Relaxed structures from a DFT study of an adatom of Cu on free-standing monolayer 2H-WS2

They can include metastable forms and reference structures, such as a clean host or a free molecule. Learned potentials proposed many of the starting structures, and made any amorphous part.

A slab (CuS72W36, charge -1), relaxed in HSE06:
109
Lattice="18.9535 0 0 -9.4768 16.4142 0 0 0 19" pbc="T T F"
S 0 1.806 7.087
S 3.16 1.815 7.067
S 6.318 1.824 7.062
S 9.477 1.823 7.059
S 12.636 1.824 7.062
S 15.794 1.815 7.067
S -1.577 4.549 7.072
S 1.577 4.549 7.072
S 4.736 4.559 7.062
S 7.897 4.56 7.059
S 11.057 4.56 7.059
S 14.217 4.559 7.062
S -3.158 7.295 7.067
S 0 7.293 7.068
S 3.159 7.295 7.067
S 6.317 7.297 7.062
S 9.477 7.295 7.062
S 12.637 7.297 7.062
S -4.746 10.038 7.072
S -1.581 10.031 7.068
S 1.581 10.031 7.068
S 4.746 10.038 7.072
S 7.905 10.034 7.067
S 11.049 10.034 7.067
S -6.333 12.775 7.087
S -3.169 12.769 7.072
S 0 12.766 7.067
S 3.169 12.769 7.072
S 6.333 12.775 7.087
S 9.477 12.791 7.081
S -7.919 15.49 7.08
S -4.745 15.507 7.067
S -1.58 15.5 7.062
S 1.581 15.5 7.062
S 4.745 15.507 7.067
S 7.919 15.49 7.08
W 6.321 0.001 8.62
W 9.477 0 8.619
W 12.633 0.001 8.62
W 1.587 2.725 8.632
W 4.741 2.737 8.62
W 7.899 2.736 8.617
W 11.055 2.736 8.617
W 14.213 2.737 8.62
W 17.367 2.725 8.633
W -3.159 5.47 8.624
W 0 5.47 8.628
W 3.159 5.47 8.624
W 6.318 5.471 8.619
W 9.477 5.47 8.617
W 12.636 5.471 8.619
W -4.739 8.207 8.624
W -1.579 8.207 8.625
W 1.58 8.207 8.626
W 4.74 8.207 8.624
W 7.897 8.204 8.62
W 11.056 8.204 8.62
W -3.16 10.943 8.628
W 0 10.943 8.625
W 3.16 10.943 8.628
W 6.331 10.942 8.633
W 12.623 10.942 8.632
W 9.477 10.956 8.616
W -4.744 13.69 8.632
W -1.58 13.679 8.623
W 1.581 13.679 8.624
W 4.744 13.69 8.633
W -6.329 16.407 8.616
W 6.33 16.407 8.616
W 7.913 13.688 8.667
W 11.041 13.687 8.667
W 9.477 16.396 8.667
S 0 1.834 10.203
S 3.169 1.817 10.187
S 6.322 1.826 10.175
S 9.477 1.826 10.176
S 12.632 1.826 10.175
S 15.784 1.817 10.187
S -1.582 4.556 10.183
S 1.582 4.556 10.183
S 4.74 4.559 10.18
S 7.899 4.558 10.176
S 11.054 4.558 10.176
S 14.213 4.559 10.18
S -3.16 7.294 10.181
S 0 7.295 10.185
S 3.161 7.294 10.181
S 6.319 7.294 10.18
S 9.477 7.291 10.175
S 12.635 7.294 10.18
S -4.742 10.03 10.183
S -1.579 10.03 10.185
S 1.579 10.03 10.185
S 4.743 10.03 10.183
S 7.908 10.025 10.187
S 11.046 10.025 10.187
S -6.309 12.761 10.203
S -3.16 12.77 10.183
S 0 12.768 10.181
S 3.161 12.77 10.183
S 6.309 12.761 10.203
S -4.739 15.514 10.187
S -1.579 15.504 10.18
S 1.579 15.504 10.18
S 4.739 15.514 10.187
S 9.477 12.797 10.26
S -7.924 15.487 10.26
S 7.924 15.487 10.261
Cu 9.475 14.592 11.941

A slab (CuS72W36, charge +1), relaxed in rev-vdW-DF2:
109
Lattice="19.0394 0 0 -9.5197 16.4886 0 0 0 19" pbc="T T F"
S 3.174 1.832 7.339
S 6.345 1.834 7.323
S 9.52 1.834 7.316
S 12.694 1.834 7.324
S 15.865 1.832 7.34
S -1.588 4.574 7.334
S 1.588 4.574 7.334
S 4.761 4.578 7.323
S 7.934 4.58 7.316
S 11.106 4.58 7.316
S 14.278 4.577 7.324
S -3.174 7.326 7.318
S 0 7.322 7.322
S 3.174 7.326 7.318
S 6.348 7.327 7.316
S 9.52 7.328 7.316
S 12.691 7.327 7.316
S -4.762 10.076 7.317
S -1.587 10.075 7.315
S 1.588 10.075 7.315
S 4.762 10.076 7.318
S 7.936 10.076 7.323
S 11.104 10.076 7.323
S -6.353 12.826 7.333
S -3.178 12.827 7.321
S 0 12.825 7.315
S 3.178 12.827 7.322
S 6.352 12.826 7.334
S 9.52 12.824 7.339
S -4.764 15.577 7.333
S -1.587 15.574 7.317
S 1.588 15.574 7.318
S 4.764 15.577 7.334
S 0 1.826 7.37
S -7.939 15.575 7.369
S 7.938 15.575 7.37
W 0 0 8.936
W 3.189 0.011 8.924
W 6.353 0.002 8.899
W 9.52 0.002 8.892
W 12.686 0.002 8.9
W 15.85 0.011 8.925
W 1.604 2.755 8.925
W 4.766 2.752 8.908
W 7.935 2.75 8.894
W 11.104 2.75 8.895
W 14.273 2.751 8.909
W 17.435 2.755 8.925
W 0 5.496 8.906
W 3.178 5.5 8.9
W 6.35 5.497 8.894
W 9.52 5.496 8.892
W 12.69 5.497 8.895
W 15.861 5.5 8.9
W -1.588 8.244 8.893
W 1.588 8.244 8.893
W 4.762 8.243 8.892
W 7.934 8.241 8.894
W 11.106 8.241 8.894
W 14.278 8.243 8.892
W -3.173 10.991 8.892
W 0 10.992 8.89
W 3.173 10.991 8.893
W 6.345 10.986 8.9
W 9.52 10.985 8.908
W 12.694 10.986 8.899
W -4.759 13.74 8.905
W -1.586 13.741 8.892
W 1.586 13.741 8.893
W 4.759 13.74 8.906
W 7.935 13.721 8.925
W 11.104 13.721 8.924
S 3.193 1.843 10.496
S 6.359 1.834 10.476
S 9.519 1.833 10.47
S 12.68 1.834 10.477
S 15.847 1.843 10.497
S 0 1.911 10.519
S -1.597 4.602 10.485
S 1.598 4.602 10.485
S 4.768 4.589 10.477
S 7.936 4.582 10.47
S 11.103 4.582 10.47
S 14.271 4.589 10.477
S -3.176 7.335 10.471
S 0 7.335 10.472
S 3.176 7.335 10.471
S 6.347 7.328 10.47
S 9.52 7.325 10.47
S 12.692 7.328 10.47
S -4.755 10.071 10.471
S -1.585 10.077 10.467
S 1.585 10.077 10.468
S 4.755 10.071 10.471
S 7.929 10.064 10.477
S 11.11 10.064 10.476
S -6.332 12.804 10.484
S -3.167 12.82 10.471
S 0 12.823 10.467
S 3.167 12.82 10.472
S 6.332 12.804 10.485
S 9.52 12.802 10.496
S -7.864 15.532 10.518
S 7.864 15.532 10.519
S -4.735 15.57 10.484
S -1.58 15.571 10.47
S 1.579 15.571 10.471
S 4.735 15.57 10.485
Cu 9.518 16.486 11.685

A slab (CuS72W36, net moment 1 μB), relaxed in rev-vdW-DF2:
109
Lattice="19.0394 0 0 -9.5197 16.4886 0 0 0 19" pbc="T T F"
S 3.171 1.83 7.249
S 6.345 1.833 7.236
S 9.52 1.832 7.232
S 12.695 1.833 7.236
S 15.87 1.831 7.249
S -1.588 4.571 7.245
S 1.587 4.571 7.245
S 4.76 4.577 7.236
S 7.933 4.58 7.232
S 11.106 4.58 7.232
S 14.279 4.578 7.236
S -3.174 7.327 7.234
S 0 7.323 7.237
S 3.173 7.326 7.234
S 6.346 7.328 7.232
S 9.519 7.328 7.232
S 12.692 7.328 7.232
S -4.762 10.077 7.234
S -1.588 10.076 7.233
S 1.587 10.076 7.233
S 4.761 10.077 7.234
S 7.935 10.076 7.237
S 11.104 10.076 7.237
S -6.355 12.828 7.245
S -3.178 12.827 7.237
S 0 12.825 7.233
S 3.178 12.827 7.236
S 6.355 12.828 7.245
S 9.52 12.827 7.249
S -4.767 15.577 7.245
S -1.588 15.574 7.234
S 1.589 15.574 7.234
S 4.768 15.578 7.245
S 0 1.82 7.263
S -7.943 15.577 7.263
S 7.943 15.578 7.263
W 0 -0.001 8.845
W 3.174 0.005 8.829
W 6.349 0.002 8.813
W 9.52 0 8.808
W 12.69 0.002 8.813
W 15.866 0.005 8.829
W 1.592 2.746 8.828
W 7.935 2.748 8.808
W 11.105 2.749 8.808
W 17.448 2.746 8.829
W 4.765 2.75 8.816
W 14.275 2.751 8.815
W 0 5.494 8.817
W 3.177 5.497 8.813
W 6.348 5.496 8.809
W 9.52 5.496 8.807
W 12.691 5.497 8.809
W 15.862 5.498 8.813
W -4.761 8.244 8.809
W -1.587 8.244 8.809
W 1.587 8.244 8.809
W 4.76 8.244 8.808
W 7.933 8.242 8.809
W 11.106 8.242 8.809
W -3.174 10.992 8.809
W 0 10.992 8.808
W 3.173 10.992 8.809
W 6.347 10.988 8.813
W 9.519 10.986 8.816
W 12.692 10.988 8.814
W -4.762 13.741 8.818
W -1.587 13.741 8.809
W 1.587 13.741 8.809
W 4.762 13.742 8.817
W 7.937 13.737 8.829
W 11.102 13.736 8.829
S 3.186 1.839 10.405
S 6.353 1.835 10.389
S 9.52 1.833 10.384
S 12.687 1.835 10.388
S 15.854 1.839 10.406
S 0.001 1.872 10.442
S -1.592 4.591 10.395
S 1.592 4.59 10.395
S 4.766 4.583 10.388
S 7.935 4.581 10.383
S 11.104 4.581 10.384
S 14.274 4.584 10.389
S -3.175 7.331 10.386
S 0 7.331 10.386
S 3.174 7.331 10.385
S 6.347 7.327 10.385
S 9.519 7.325 10.384
S 12.692 7.328 10.385
S -4.758 10.074 10.386
S -1.586 10.077 10.384
S 1.586 10.077 10.384
S 4.757 10.074 10.385
S 7.932 10.069 10.389
S 11.106 10.069 10.389
S -6.34 12.814 10.395
S -3.171 12.823 10.387
S 0 12.824 10.383
S 3.171 12.823 10.386
S 6.34 12.814 10.395
S 9.52 12.809 10.406
S -7.898 15.551 10.442
S -4.748 15.572 10.395
S -1.583 15.572 10.385
S 1.584 15.572 10.385
S 4.749 15.572 10.395
S 7.898 15.552 10.442
Cu -9.518 16.487 11.768

A slab (CuS72W36, charge -1), relaxed in rev-vdW-DF2:
109
Lattice="19.0394 0 0 -9.5197 16.4886 0 0 0 19" pbc="T T F"
S 6.344 1.834 7.147
S 9.52 1.831 7.146
S 12.695 1.834 7.15
S 4.76 4.578 7.147
S 7.934 4.581 7.145
S 11.107 4.58 7.147
S 3.172 7.325 7.149
S 6.346 7.329 7.146
S 9.52 7.329 7.147
S 12.694 7.328 7.149
S -1.588 10.076 7.149
S 1.587 10.076 7.148
S 4.762 10.079 7.149
S 7.936 10.077 7.149
S 11.104 10.077 7.15
S 0 12.825 7.148
S -1.589 15.573 7.148
S 1.59 15.574 7.149
S -0.001 1.815 7.151
S 3.165 1.828 7.161
S 15.874 1.828 7.164
S -1.588 4.566 7.16
S 1.587 4.566 7.158
S 14.279 4.577 7.151
S -3.173 7.325 7.151
S -0.001 7.321 7.151
S -4.762 10.078 7.151
S -6.359 12.831 7.159
S -3.179 12.827 7.151
S 3.179 12.828 7.15
S 6.359 12.831 7.159
S 9.52 12.833 7.163
S -7.948 15.581 7.151
S -4.772 15.58 7.157
S 4.772 15.581 7.159
S 7.948 15.582 7.151
W 0 0 8.746
W 6.348 0.005 8.725
W 9.52 -0.001 8.722
W 12.691 0.005 8.727
W -1.572 2.733 8.738
W 1.572 2.733 8.736
W 7.933 2.749 8.721
W 11.106 2.749 8.723
W 4.766 2.752 8.723
W 14.273 2.752 8.726
W 0 5.489 8.73
W 3.178 5.495 8.726
W 6.347 5.496 8.721
W 9.52 5.496 8.721
W 12.693 5.495 8.724
W 15.861 5.494 8.729
W -4.759 8.245 8.725
W -1.587 8.243 8.725
W 1.586 8.243 8.724
W 4.759 8.245 8.722
W 7.934 8.244 8.722
W 11.106 8.244 8.724
W -3.174 10.993 8.725
W 0 10.992 8.723
W 3.174 10.993 8.723
W 6.35 10.989 8.727
W 9.52 10.985 8.725
W 12.689 10.989 8.728
W -4.766 13.744 8.729
W -1.588 13.741 8.723
W 1.588 13.741 8.724
W 4.766 13.744 8.729
W -7.938 13.76 8.737
W 7.938 13.761 8.737
W -6.367 16.484 8.736
W 6.367 16.483 8.738
S 3.179 1.835 10.314
S 6.348 1.837 10.3
S 9.519 1.833 10.298
S 12.69 1.837 10.303
S 15.862 1.834 10.317
S -1.587 4.58 10.307
S 1.588 4.58 10.305
S 4.765 4.579 10.3
S 7.934 4.581 10.296
S 11.104 4.581 10.298
S 14.274 4.579 10.304
S -3.173 7.328 10.301
S 0.001 7.326 10.3
S 3.173 7.328 10.299
S 6.347 7.327 10.298
S 9.519 7.326 10.298
S 12.692 7.328 10.301
S -4.76 10.077 10.301
S -1.586 10.077 10.299
S 1.586 10.076 10.298
S 4.76 10.076 10.299
S 7.936 10.072 10.302
S 11.103 10.073 10.303
S -6.346 12.824 10.306
S -3.175 12.826 10.3
S 0 12.824 10.298
S 3.175 12.826 10.299
S 6.347 12.823 10.305
S 9.52 12.819 10.316
S -4.759 15.574 10.304
S -1.587 15.573 10.298
S 1.586 15.572 10.299
S 4.759 15.573 10.306
S 0.001 1.83 10.372
S -7.934 15.574 10.371
S 7.935 15.574 10.373
Cu 9.518 16.486 11.855
